Relaxed structures: P63/mmc NiSb(0001) on I41/amd CaCrO4(110)

7 cells of NiSb(0001) on 3 of CaCrO4(110), with [1-540] along [1-10]; the film is strained by +4.6% and −1.5% in the plane and −1.2% along its normal. The learned potential PET-MAD placed the film on the substrate, for up to three pairs of terminations. DFT then relaxed up to 6 Å on each side of the interface, with the rest of the substrate held and the rest of the film rigid, and the same atoms of each slab alone.

The interface (24 Ca, 24 Cr, 35 Ni, 96 O and 35 Sb atoms), relaxed in r2SCAN+rVV10:
214
Lattice="-8.7021 5.3339 0 -0.553 -10.6678 0 0 0 46.08" pbc="T T F"
O -1.772 -9.353 6.687
O -2.043 -6.659 6.677
O -4.488 -4.019 6.687
O -4.759 -1.325 6.677
O -7.205 1.315 6.687
O -7.476 4.009 6.677
Cr -1.913 -8.004 7.578
Cr -4.629 -2.67 7.578
Cr -7.346 2.664 7.578
Ca -6.267 -5.335 7.755
Ca -0.281 -5.335 7.755
Ca -2.997 -0.001 7.755
O -3.272 -8.317 8.49
O -0.566 -7.688 8.504
O -5.988 -2.983 8.49
O -3.282 -2.354 8.504
O -8.705 2.351 8.49
O -5.999 2.98 8.504
O -4.588 -5.687 9.283
O -7.947 -4.978 9.274
O -1.961 -4.978 9.274
O -7.304 -0.353 9.283
O -1.318 -0.353 9.283
O -4.677 0.356 9.274
Cr -3.271 -5.334 10.192
Ca -7.622 -2.667 10.154
Ca -1.636 -2.667 10.154
Cr -5.987 0 10.192
Cr -0.001 0 10.192
Ca -4.352 2.667 10.154
O -0.802 -9.339 11.11
O -3.015 -6.664 11.106
O -3.518 -4.006 11.11
O -5.731 -1.331 11.106
O -6.235 1.328 11.11
O -8.447 4.003 11.106
O -6 -6.662 11.798
O -6.525 -4.008 11.795
O -0.539 -4.008 11.795
O -8.716 -1.328 11.798
O -2.73 -1.328 11.798
O -3.255 1.326 11.795
Ca -1.911 -8.001 12.719
Cr -6.262 -5.334 12.719
Cr -0.276 -5.334 12.719
Ca -4.628 -2.667 12.719
Cr -2.993 0 12.719
Ca -7.344 2.667 12.719
O -7.579 -5.711 13.645
O -1.593 -5.711 13.645
O -4.945 -4.957 13.645
O -4.31 -0.377 13.645
O -7.662 0.377 13.645
O -1.676 0.377 13.645
O -3.587 -7.624 14.345
O -8.937 -3.044 14.345
O -2.952 -3.044 14.345
O -6.303 -2.29 14.345
O -0.318 -2.29 14.345
O -5.668 2.29 14.345
Ca -3.269 -5.334 15.271
Cr -7.621 -2.667 15.271
Cr -1.635 -2.667 15.271
Ca -5.986 0 15.271
Ca 0 0 15.271
Cr -4.351 2.667 15.271
O -5.166 -6.656 16.197
O -7.359 -4.011 16.197
O -1.373 -4.011 16.197
O -7.882 -1.322 16.197
O -1.897 -1.322 16.197
O -4.089 1.322 16.197
O -1.649 -9.345 16.896
O -2.173 -6.656 16.896
O -4.366 -4.012 16.896
O -4.89 -1.322 16.896
O -7.082 1.322 16.896
O -7.606 4.011 16.896
Cr -1.911 -8.001 17.822
Ca -6.262 -5.334 17.822
Ca -0.276 -5.334 17.822
Cr -4.628 -2.667 17.822
Ca -2.993 0 17.822
Cr -7.344 2.667 17.822
O -3.228 -8.378 18.748
O -0.594 -7.624 18.748
O -5.945 -3.044 18.748
O -3.311 -2.29 18.748
O -8.661 2.29 18.748
O -6.027 3.044 18.748
O -4.586 -5.711 19.448
O -7.938 -4.957 19.448
O -1.952 -4.957 19.448
O -7.303 -0.377 19.448
O -1.317 -0.377 19.448
O -4.669 0.377 19.448
Cr -3.269 -5.334 20.374
Ca -7.621 -2.667 20.374
Ca -1.635 -2.667 20.374
Cr -5.986 0 20.374
Cr 0 0 20.374
Ca -4.351 2.667 20.374
O -0.815 -9.35 21.321
O -3 -6.666 21.295
O -3.525 -4 21.301
O -5.753 -1.338 21.302
O -6.241 1.339 21.285
O -8.432 3.996 21.289
O -5.822 -6.681 22.024
O -6.458 -4.039 21.963
O -0.548 -4.022 21.985
O -8.801 -1.352 22.045
O -2.753 -1.365 22.085
O -3.325 1.304 22.05
Ca -4.688 -2.627 22.828
Cr -6.138 -5.344 22.899
Cr -0.33 -5.331 22.938
Ca -7.305 2.639 22.874
Ca -1.956 -7.991 22.956
Cr -3.04 -0.013 22.977
O -7.474 -5.787 23.749
O -7.687 0.345 23.814
O -1.638 -5.632 23.909
O -4.864 -4.862 23.868
O -4.324 -0.412 23.924
O -1.732 0.413 23.884
O -0.355 -2.384 24.471
O -6.24 -2.275 24.543
O -8.928 -2.961 24.645
O -5.683 2.233 24.563
O -3.523 -7.679 24.726
Ca -9.156 -5.301 25.104
Ca -3.355 -5.452 25.479
Cr -7.497 -2.808 25.479
Ca -6.147 0.043 25.466
Cr -4.381 2.574 25.525
Cr -0.584 -2.843 26.039
O -7.256 -4.282 26.125
O -2.152 -3.518 26.363
O -5.201 -6.726 26.478
O -4.247 1.205 26.518
O -8.011 1.466 26.514
O -7.575 -1.649 26.706
O -0.415 -1.343 26.816
Ni -2.725 -3.393 28.142
Ni -5.468 -6.326 28.237
Ni -3.981 0.618 28.233
Ni -6.819 -2.334 28.278
Ni -7.773 1.3 28.305
Ni -1.672 -7.111 28.38
Ni -0.16 -0.439 28.356
Sb -4.99 -4.014 29.153
Sb -3.82 -7.891 29.332
Sb -8.828 -3.479 29.317
Sb -2.381 -1.095 29.293
Sb -1.163 -4.906 29.395
Sb -6.047 -0.24 29.373
Sb -7.044 3.498 29.357
Ni -2.855 -3.324 30.637
Ni -5.503 -6.326 30.675
Ni -6.594 -2.592 30.673
Ni -0.072 -0.305 30.736
Ni -3.89 0.488 30.691
Ni -7.691 1.255 30.718
Ni -1.684 -7.176 30.778
Sb -2.295 -9.389 31.907
Sb -3.374 -5.553 31.885
Sb -7.173 -4.793 31.9
Sb -0.675 -2.516 31.898
Sb -4.469 -1.756 31.903
Sb -8.249 -1.002 31.92
Sb -5.538 2.082 31.916
Ni -1.728 -7.122 33.19
Ni -5.537 -6.36 33.19
Ni -2.813 -3.312 33.19
Ni -6.622 -2.55 33.19
Ni -0.09 -0.264 33.19
Ni -3.899 0.498 33.19
Ni -7.707 1.26 33.19
Sb -3.889 -7.916 34.45
Sb -1.166 -4.868 34.45
Sb -4.974 -4.106 34.45
Sb -8.783 -3.344 34.45
Sb -2.251 -1.058 34.45
Sb -6.059 -0.296 34.45
Sb -7.145 3.514 34.45
Ni -1.73 -7.12 35.677
Ni -5.539 -6.358 35.677
Ni -2.816 -3.31 35.677
Ni -6.624 -2.548 35.677
Ni -0.092 -0.262 35.677
Ni -3.901 0.5 35.677
Ni -7.709 1.262 35.677
Sb -2.285 -9.37 37.022
Sb -3.37 -5.561 37.022
Sb -7.179 -4.799 37.022
Sb -0.647 -2.513 37.022
Sb -4.456 -1.751 37.022
Sb -8.264 -0.989 37.022
Sb -5.541 2.059 37.022
Ni -1.715 -7.138 38.192
Ni -5.523 -6.376 38.192
Ni -2.8 -3.329 38.192
Ni -6.609 -2.566 38.192
Ni -0.077 -0.281 38.192
Ni -3.885 0.482 38.192
Ni -7.694 1.244 38.192
Sb -3.877 -7.942 39.378
Sb -1.154 -4.894 39.378
Sb -4.962 -4.132 39.378
Sb -8.771 -3.37 39.378
Sb -2.239 -1.084 39.378
Sb -6.048 -0.322 39.378
Sb -7.133 3.488 39.378

The strained slab of P63/mmc NiSb(0001) alone (35 Ni and 35 Sb atoms), relaxed in r2SCAN+rVV10:
70
Lattice="-8.7021 5.3339 0 -0.553 -10.6678 0 0 0 25.6" pbc="T T F"
Ni -1.789 -7.094 7.24
Ni -5.6 -6.331 7.241
Ni -2.874 -3.283 7.241
Ni -6.684 -2.522 7.24
Ni -0.15 -0.236 7.24
Ni -3.96 0.527 7.241
Ni -7.77 1.287 7.24
Sb -3.926 -7.919 8.151
Sb -1.203 -4.873 8.152
Sb -5.011 -4.11 8.151
Sb -8.819 -3.349 8.152
Sb -2.287 -1.061 8.151
Sb -6.096 -0.3 8.152
Sb -7.182 3.508 8.152
Ni -1.738 -7.156 9.666
Ni -5.546 -6.394 9.667
Ni -2.823 -3.347 9.667
Ni -6.631 -2.584 9.667
Ni -0.101 -0.299 9.666
Ni -3.908 0.464 9.666
Ni -7.716 1.226 9.666
Sb -2.314 -9.385 10.813
Sb -3.399 -5.575 10.814
Sb -7.208 -4.814 10.813
Sb -0.676 -2.528 10.813
Sb -4.484 -1.766 10.813
Sb -8.293 -1.003 10.813
Sb -5.569 2.045 10.814
Ni -1.744 -7.139 12.127
Ni -5.552 -6.377 12.127
Ni -2.829 -3.329 12.127
Ni -6.637 -2.567 12.127
Ni -0.106 -0.281 12.127
Ni -3.914 0.481 12.127
Ni -7.723 1.243 12.127
Sb -3.905 -7.933 13.387
Sb -1.181 -4.885 13.387
Sb -4.99 -4.123 13.387
Sb -8.798 -3.361 13.387
Sb -2.267 -1.075 13.387
Sb -6.075 -0.313 13.387
Sb -7.16 3.497 13.387
Ni -1.746 -7.137 14.614
Ni -5.554 -6.375 14.614
Ni -2.831 -3.327 14.614
Ni -6.64 -2.565 14.614
Ni -0.108 -0.279 14.614
Ni -3.916 0.483 14.614
Ni -7.725 1.245 14.614
Sb -2.301 -9.387 15.959
Sb -3.386 -5.577 15.959
Sb -7.194 -4.815 15.959
Sb -0.663 -2.53 15.959
Sb -4.471 -1.768 15.959
Sb -8.28 -1.006 15.959
Sb -5.556 2.042 15.959
Ni -1.73 -7.155 17.129
Ni -5.539 -6.393 17.129
Ni -2.816 -3.345 17.129
Ni -6.624 -2.583 17.129
Ni -0.092 -0.297 17.129
Ni -3.901 0.465 17.129
Ni -7.709 1.227 17.129
Sb -3.893 -7.958 18.315
Sb -1.169 -4.911 18.315
Sb -4.978 -4.149 18.315
Sb -8.786 -3.387 18.315
Sb -2.255 -1.101 18.315
Sb -6.063 -0.339 18.315
Sb -7.148 3.471 18.315

The interface (24 Ca, 24 Cr, 35 Ni, 96 O and 35 Sb atoms), relaxed in r2SCAN+rVV10:
214
Lattice="-8.7021 5.3339 0 -0.553 -10.6678 0 0 0 48" pbc="T T F"
O -1.772 -9.353 7.468
O -2.043 -6.659 7.458
O -4.488 -4.019 7.468
O -4.759 -1.325 7.458
O -7.205 1.315 7.468
O -7.476 4.009 7.458
Cr -1.913 -8.004 8.359
Cr -4.629 -2.67 8.359
Cr -7.346 2.664 8.359
Ca -6.267 -5.335 8.535
Ca -0.281 -5.335 8.535
Ca -2.997 -0.001 8.535
O -3.272 -8.317 9.271
O -0.566 -7.688 9.285
O -5.988 -2.983 9.271
O -3.282 -2.354 9.285
O -8.705 2.351 9.271
O -5.999 2.98 9.285
O -4.588 -5.687 10.063
O -7.947 -4.978 10.055
O -1.961 -4.978 10.055
O -7.304 -0.353 10.063
O -1.318 -0.353 10.063
O -4.677 0.356 10.055
Ca -7.622 -2.667 10.934
Ca -1.636 -2.667 10.934
Ca -4.352 2.667 10.934
Cr -3.271 -5.334 10.973
Cr -5.987 0 10.973
Cr -0.001 0 10.973
O -0.802 -9.339 11.891
O -3.015 -6.664 11.886
O -3.518 -4.006 11.891
O -5.731 -1.331 11.886
O -6.235 1.328 11.891
O -8.447 4.003 11.886
O -6 -6.662 12.579
O -6.525 -4.008 12.576
O -0.539 -4.008 12.576
O -8.716 -1.328 12.579
O -2.73 -1.328 12.579
O -3.255 1.326 12.576
Ca -1.911 -8.001 13.5
Cr -6.262 -5.334 13.5
Cr -0.276 -5.334 13.5
Ca -4.628 -2.667 13.5
Cr -2.993 0 13.5
Ca -7.344 2.667 13.5
O -7.579 -5.711 14.426
O -1.593 -5.711 14.426
O -4.945 -4.957 14.426
O -4.31 -0.377 14.426
O -7.662 0.377 14.426
O -1.676 0.377 14.426
O -3.587 -7.624 15.125
O -8.937 -3.044 15.125
O -2.952 -3.044 15.125
O -6.303 -2.29 15.125
O -0.318 -2.29 15.125
O -5.668 2.29 15.125
Ca -3.269 -5.334 16.051
Cr -7.621 -2.667 16.051
Cr -1.635 -2.667 16.051
Ca -5.986 0 16.051
Ca 0 0 16.051
Cr -4.351 2.667 16.051
O -5.166 -6.656 16.977
O -7.359 -4.011 16.977
O -1.373 -4.011 16.977
O -7.882 -1.322 16.977
O -1.897 -1.322 16.977
O -4.089 1.322 16.977
O -1.649 -9.345 17.677
O -2.173 -6.656 17.677
O -4.366 -4.012 17.677
O -4.89 -1.322 17.677
O -7.082 1.322 17.677
O -7.606 4.011 17.677
Cr -1.911 -8.001 18.603
Ca -6.262 -5.334 18.603
Ca -0.276 -5.334 18.603
Cr -4.628 -2.667 18.603
Ca -2.993 0 18.603
Cr -7.344 2.667 18.603
O -3.228 -8.378 19.529
O -0.594 -7.624 19.529
O -5.945 -3.044 19.529
O -3.311 -2.29 19.529
O -8.661 2.29 19.529
O -6.027 3.044 19.529
O -4.586 -5.711 20.229
O -7.938 -4.957 20.229
O -1.952 -4.957 20.229
O -7.303 -0.377 20.229
O -1.317 -0.377 20.229
O -4.669 0.377 20.229
Cr -3.269 -5.334 21.155
Ca -7.621 -2.667 21.155
Ca -1.635 -2.667 21.155
Cr -5.986 0 21.155
Cr 0 0 21.155
Ca -4.351 2.667 21.155
O -0.816 -9.339 22.077
O -3.016 -6.667 22.075
O -3.527 -4.002 22.076
O -5.724 -1.328 22.081
O -6.245 1.333 22.073
O -8.443 4.003 22.076
O -5.994 -6.672 22.769
O -6.522 -4.013 22.785
O -0.557 -3.995 22.766
O -8.727 -1.321 22.758
O -2.731 -1.339 22.826
O -3.253 1.323 22.817
Ca -1.933 -8.006 23.684
Cr -6.242 -5.344 23.688
Cr -0.297 -5.33 23.671
Ca -4.612 -2.671 23.696
Cr -2.996 -0.006 23.737
Ca -7.341 2.665 23.675
O -7.535 -5.734 24.628
O -1.615 -5.716 24.582
O -4.913 -4.971 24.587
O -7.694 0.393 24.593
O -4.308 -0.371 24.658
O -1.692 0.359 24.669
O -8.941 -3.071 25.236
O -6.264 -2.312 25.314
O -0.325 -2.258 25.302
O -5.688 2.27 25.342
O -3.528 -7.72 25.476
O -3.015 -2.981 25.492
Ca -3.265 -5.358 26.116
Ca -9.199 -5.313 26.126
Ca -6.053 -0.03 26.111
Cr -7.638 -2.665 26.174
Cr -1.585 -2.698 26.273
Cr -4.389 2.662 26.288
O -7.9 -1.309 27.032
O -5.184 -6.643 27.14
O -1.288 -4.076 27.064
O -7.463 -3.963 27.152
O -1.637 -1.407 27.416
O -4.325 1.342 27.393
Sb -0.913 -8.382 29.417
Sb -7.18 -6.113 29.409
Sb -5.709 -2.301 29.413
Sb -8.084 0.75 29.421
Sb -3.308 -5.34 29.454
Sb -1.815 -1.52 29.558
Sb -4.23 1.529 29.553
Ni -5.457 -4.591 30.649
Ni -1.539 -3.811 30.638
Ni -3.97 -0.755 30.63
Ni -0.095 -0.008 30.642
Ni -3.047 -7.624 30.657
Ni -7.861 -1.554 30.66
Ni -6.367 2.285 30.67
Sb -1.304 -6.104 31.801
Sb -7.614 -3.838 31.789
Sb -3.738 -3.07 31.828
Sb -6.149 -0.039 31.832
Sb -5.207 -6.839 31.868
Sb -2.196 0.788 31.918
Sb -8.48 3.029 31.857
Ni -3.031 -7.609 33.209
Ni -5.45 -4.576 33.211
Ni -1.557 -3.831 33.197
Ni -7.861 -1.546 33.212
Ni -3.962 -0.782 33.189
Ni -0.071 -0.017 33.21
Ni -6.372 2.257 33.219
Sb -0.886 -8.398 34.444
Sb -7.181 -6.112 34.444
Sb -3.293 -5.35 34.444
Sb -5.7 -2.302 34.444
Sb -1.813 -1.54 34.444
Sb -8.108 0.746 34.444
Sb -4.22 1.508 34.444
Ni -3.02 -7.635 35.703
Ni -5.427 -4.587 35.703
Ni -1.54 -3.825 35.703
Ni -7.835 -1.539 35.703
Ni -3.947 -0.777 35.703
Ni -0.06 -0.015 35.703
Ni -6.354 2.271 35.703
Sb -5.162 -6.877 36.973
Sb -1.274 -6.115 36.973
Sb -7.569 -3.829 36.973
Sb -3.681 -3.067 36.973
Sb -6.089 -0.019 36.973
Sb -2.201 0.743 36.973
Sb -8.496 3.029 36.973
Ni -3.013 -7.641 38.168
Ni -5.42 -4.593 38.168
Ni -1.533 -3.831 38.168
Ni -7.828 -1.545 38.168
Ni -3.94 -0.783 38.168
Ni -0.053 -0.021 38.168
Ni -6.347 2.265 38.168
Sb -0.89 -8.393 39.644
Sb -7.185 -6.107 39.644
Sb -3.298 -5.345 39.644
Sb -5.705 -2.297 39.644
Sb -1.817 -1.535 39.644
Sb -8.112 0.751 39.644
Sb -4.225 1.513 39.644
Ni -3.05 -7.629 40.545
Ni -5.457 -4.581 40.545
Ni -1.569 -3.819 40.545
Ni -7.864 -1.533 40.545
Ni -3.977 -0.771 40.545
Ni -0.089 -0.009 40.545
Ni -6.384 2.277 40.545

The strained slab of P63/mmc NiSb(0001) alone (35 Ni and 35 Sb atoms), relaxed in r2SCAN+rVV10:
70
Lattice="-8.7021 5.3339 0 -0.553 -10.6678 0 0 0 25.6" pbc="T T F"
Sb -0.916 -8.4 7.182
Sb -7.21 -6.114 7.182
Sb -3.323 -5.352 7.182
Sb -5.73 -2.304 7.182
Sb -1.843 -1.542 7.182
Sb -8.138 0.744 7.182
Sb -4.25 1.506 7.182
Ni -3.049 -7.65 8.449
Ni -5.456 -4.602 8.449
Ni -1.569 -3.84 8.449
Ni -7.864 -1.554 8.449
Ni -3.976 -0.792 8.449
Ni -0.088 -0.031 8.449
Ni -6.383 2.256 8.449
Sb -5.203 -6.896 9.558
Sb -1.316 -6.134 9.558
Sb -7.611 -3.848 9.558
Sb -3.723 -3.086 9.558
Sb -6.13 -0.039 9.558
Sb -2.243 0.724 9.558
Sb -8.538 3.009 9.558
Ni -3.058 -7.655 10.993
Ni -5.465 -4.608 10.993
Ni -1.577 -3.845 10.993
Ni -7.872 -1.559 10.993
Ni -3.985 -0.798 10.993
Ni -0.097 -0.035 10.993
Ni -6.392 2.251 10.993
Sb -0.912 -8.412 12.214
Sb -7.207 -6.126 12.214
Sb -3.32 -5.364 12.214
Sb -5.727 -2.316 12.214
Sb -1.839 -1.554 12.214
Sb -8.134 0.732 12.214
Sb -4.247 1.494 12.214
Ni -3.046 -7.649 13.473
Ni -5.454 -4.601 13.473
Ni -1.566 -3.839 13.473
Ni -7.861 -1.553 13.473
Ni -3.973 -0.791 13.473
Ni -0.086 -0.029 13.473
Ni -6.381 2.257 13.473
Sb -5.188 -6.891 14.743
Sb -1.3 -6.129 14.743
Sb -7.595 -3.843 14.743
Sb -3.708 -3.081 14.743
Sb -6.115 -0.033 14.743
Sb -2.227 0.729 14.743
Sb -8.522 3.015 14.743
Ni -3.039 -7.655 15.938
Ni -5.447 -4.607 15.938
Ni -1.559 -3.845 15.938
Ni -7.854 -1.559 15.938
Ni -3.966 -0.797 15.938
Ni -0.079 -0.035 15.938
Ni -6.374 2.251 15.938
Sb -0.917 -8.406 17.414
Sb -7.211 -6.12 17.414
Sb -3.324 -5.358 17.414
Sb -5.731 -2.31 17.414
Sb -1.844 -1.548 17.414
Sb -8.139 0.737 17.414
Sb -4.251 1.5 17.414
Ni -3.076 -7.643 18.315
Ni -5.483 -4.595 18.315
Ni -1.596 -3.833 18.315
Ni -7.89 -1.547 18.315
Ni -4.003 -0.785 18.315
Ni -0.115 -0.023 18.315
Ni -6.41 2.263 18.315
